Relaxed point defects in Zn2TiO4 (P4122)

Each is one defect in a periodic cell, named by the atoms that it adds and removes. Nearby atoms may have rearranged, and its site needn't be the most stable one. Unless it was free, the lattice is the bulk crystal's, which may come from another functional.

One interstitial H atom (HO64Ti16Zn32, charge +1), loosely relaxed in r2SCAN:
113
Lattice="5.9993 5.9993 -8.3798 5.9993 -5.9993 -8.3798 -5.9993 5.9993 -8.3798" pbc="T T T"
Zn 4.534 5.98 -23.06
O 4.413 3.121 -21.097
Zn 5.987 4.555 -20.962
O 4.394 5.87 -20.975
O 7.579 3.077 -20.811
Zn 4.469 7.52 -19.91
O 2.908 4.403 -19.005
Ti 7.423 3.021 -18.858
O 6.134 4.415 -18.861
O 6.146 1.594 -18.84
O 2.896 1.593 -18.708
O 8.897 1.576 -18.721
O 2.903 7.585 -18.708
Zn 4.473 4.471 -17.814
O 1.58 2.892 -16.901
O 7.595 2.909 -16.893
O 1.574 8.899 -16.881
O 1.585 0.132 -16.761
O 4.399 0.137 -16.765
O 7.577 0.137 -16.764
Zn 5.988 1.444 -16.763
Ti 8.972 1.42 -16.796
O 1.583 6.141 -16.767
O 4.413 6.121 -16.753
Ti 3.016 7.398 -16.753
O 10.405 0.144 -16.749
Ti 2.985 1.426 -16.749
O 4.405 2.906 -16.619
Zn 1.549 4.473 -15.744
O 3.095 1.584 -14.801
O 9.084 1.621 -14.806
O 3.087 7.572 -14.798
Zn 4.534 -0.009 -14.665
O -0.141 1.592 -14.664
O 5.844 1.576 -14.675
Ti -1.447 2.951 -14.716
Ti 4.569 3.001 -14.674
O -0.155 4.413 -14.748
Zn 4.537 5.986 -14.656
Ti -1.442 8.987 -14.676
O -0.15 10.39 -14.676
O 5.872 4.404 -14.646
O -0.18 7.537 -14.647
O 3.098 4.398 -14.522
Zn 1.532 1.481 -13.622
Zn 7.494 1.481 -13.642
Zn 1.502 7.496 -13.616
Zn 0.16 4.379 -12.795
O -1.559 3.112 -12.725
O 4.42 3.092 -12.7
Zn 5.985 -1.458 -12.573
Ti 2.993 -1.447 -12.578
Ti 8.985 -1.429 -12.578
O 1.575 -0.163 -12.572
O 4.396 -0.151 -12.566
O 7.572 -0.151 -12.579
Zn 6.005 4.556 -12.563
O 1.588 5.815 -12.595
O 4.419 5.854 -12.555
Ti 3.046 4.551 -12.545
O 7.592 -2.914 -12.437
O 1.619 3.046 -12.427
O 7.607 3.066 -12.449
O -1.509 5.825 -12.296
Zn 4.471 1.51 -11.519
H -1.061 5.443 -11.508
Zn -1.531 7.664 -11.47
O 2.897 -1.601 -10.618
O -3.102 4.368 -10.604
O 2.885 4.416 -10.604
O 6.147 -4.425 -10.488
Ti 7.42 -3.004 -10.482
O 6.145 -1.59 -10.483
Zn 1.457 0.008 -10.485
Zn 7.457 0.002 -10.485
O 0.128 1.594 -10.473
O 6.141 1.588 -10.481
Ti 1.388 3.012 -10.465
O 0.082 4.432 -10.527
O 6.143 4.412 -10.487
Zn 1.433 6 -10.516
Ti 7.415 2.996 -10.401
O 2.885 1.604 -10.345
Zn 4.479 -1.528 -9.453
Zn -1.55 4.448 -9.369
Zn 4.475 4.485 -9.427
O 1.571 2.915 -8.524
Zn 5.997 -4.563 -8.405
O 1.585 0.146 -8.387
O 4.398 0.149 -8.44
Zn 0.002 1.439 -8.365
Ti 2.992 1.442 -8.404
Zn 5.994 1.433 -8.375
O 4.404 -3.102 -8.262
O -1.59 2.876 -8.231
O 4.407 2.903 -8.248
Zn 1.523 -1.509 -7.337
Zn -4.482 4.484 -7.318
Zn 1.505 4.483 -7.327
Zn 4.531 -0.038 -6.381
O 3.103 1.559 -6.426
O -0.145 1.57 -6.272
Ti -1.432 2.976 -6.267
O -0.157 4.399 -6.286
O 3.084 4.391 -6.157
O 3.126 -1.526 -6.128
O -2.909 4.395 -6.147
Zn 1.53 1.504 -5.238
O -1.595 3.083 -4.321
Ti 2.927 -1.577 -4.2
O 1.64 -0.163 -4.196
Zn -1.52 1.519 -3.135
Zn 1.49 -0.002 -2.112

One interstitial H atom (HO64Ti16Zn32, charge -1), loosely relaxed in r2SCAN:
113
Lattice="5.9993 5.9993 -8.3798 5.9993 -5.9993 -8.3798 -5.9993 5.9993 -8.3798" pbc="T T T"
Zn 4.548 5.991 -23.026
O 4.47 3.106 -21.088
Ti 3.025 4.548 -20.94
Zn 6.04 4.548 -20.936
O 4.456 5.838 -20.935
O 7.625 3.104 -20.788
Zn 4.485 7.492 -19.899
O 2.938 4.403 -18.989
O 6.169 1.605 -18.864
O 2.938 1.549 -18.757
Ti 7.474 3.003 -18.833
O 6.195 4.425 -18.824
O 8.92 1.582 -18.699
O 2.905 7.618 -18.736
Zn 4.508 4.499 -17.806
O 1.636 2.842 -16.965
O 7.586 2.905 -16.876
O 1.591 8.947 -16.912
O 1.594 0.135 -16.771
O 4.431 0.143 -16.768
O 7.568 0.143 -16.754
Ti 3.004 1.426 -16.8
Zn 6 1.459 -16.763
O 1.652 6.247 -16.775
O 4.433 6.176 -16.78
Ti 3.026 7.478 -16.794
O 10.407 0.135 -16.75
Ti 8.996 1.426 -16.722
O 4.415 2.904 -16.646
Zn 1.356 4.493 -15.795
Zn 7.492 4.499 -15.716
O 3.081 1.583 -14.823
O 9.063 1.55 -14.765
O 3.102 7.623 -14.808
Zn 4.524 0.007 -14.677
O -0.139 1.572 -14.653
O 5.832 1.605 -14.66
Ti 4.528 3.003 -14.689
O 5.806 4.425 -14.696
Zn -1.462 5.983 -14.677
Zn 4.503 6.009 -14.691
O -0.137 7.577 -14.67
Ti -1.405 9.01 -14.669
O -0.113 10.414 -14.658
Ti -1.444 2.978 -14.633
O 3.001 4.404 -14.579
O 3.107 -1.575 -14.504
O 9.118 -1.582 -14.526
O -0.201 4.375 -14.475
Zn 1.525 1.506 -13.612
Zn 7.489 1.522 -13.597
Zn 1.527 7.542 -13.62
O -1.68 3.067 -12.663
O 4.375 3.104 -12.734
Zn 6.049 -1.44 -12.644
O 4.431 -0.12 -12.572
O 7.637 -0.139 -12.574
Zn 5.96 4.547 -12.584
Ti 2.944 4.574 -12.629
O -1.635 5.861 -12.568
O 1.569 5.878 -12.57
O 4.376 5.858 -12.606
O 7.682 -2.934 -12.479
Ti 3.057 -1.426 -12.516
O 1.625 -0.141 -12.537
Zn -0.049 4.556 -12.496
O 1.583 3.089 -12.432
O 7.531 3.105 -12.434
Zn 4.473 1.543 -11.523
Zn -1.488 7.523 -11.545
Zn 4.476 7.505 -11.53
O 6.201 -1.626 -10.665
O 3.001 -1.595 -10.564
O -3.117 4.416 -10.616
O 2.894 4.424 -10.639
O 6.14 -4.428 -10.489
Ti 7.446 -3.022 -10.509
Zn 1.499 0.009 -10.451
Zn 7.464 -0.017 -10.466
O 0.152 1.6 -10.48
O 6.138 1.577 -10.474
Ti 1.439 3.008 -10.479
Ti 7.407 3.009 -10.474
O 0.135 4.428 -10.481
O 6.114 4.413 -10.482
Zn 1.477 6.006 -10.465
O 2.9 1.622 -10.334
Zn -1.531 4.502 -9.445
Zn 4.457 4.493 -9.44
Zn 4.644 -1.505 -9.347
O 1.573 2.953 -8.522
Zn 6 -4.556 -8.382
H 5.997 -1.397 -8.388
O 1.569 0.177 -8.362
O 4.349 0.249 -8.368
Zn 6.001 1.447 -8.383
Zn 0.001 1.495 -8.384
Ti 2.974 1.478 -8.349
O 4.366 -3.156 -8.177
O 4.41 2.947 -8.229
O -1.571 2.953 -8.238
Zn -4.456 4.493 -7.322
Zn 1.533 4.502 -7.316
O 3.096 1.618 -6.407
O -0.148 1.601 -6.285
Ti -1.435 3.008 -6.28
O -0.132 4.43 -6.279
O 3.062 -1.596 -6.153
Zn 1.517 1.492 -5.244
O -1.58 3.089 -4.329
Ti 2.977 -1.451 -4.202
O 1.544 -0.162 -4.207
Zn 1.453 -0.009 -2.114
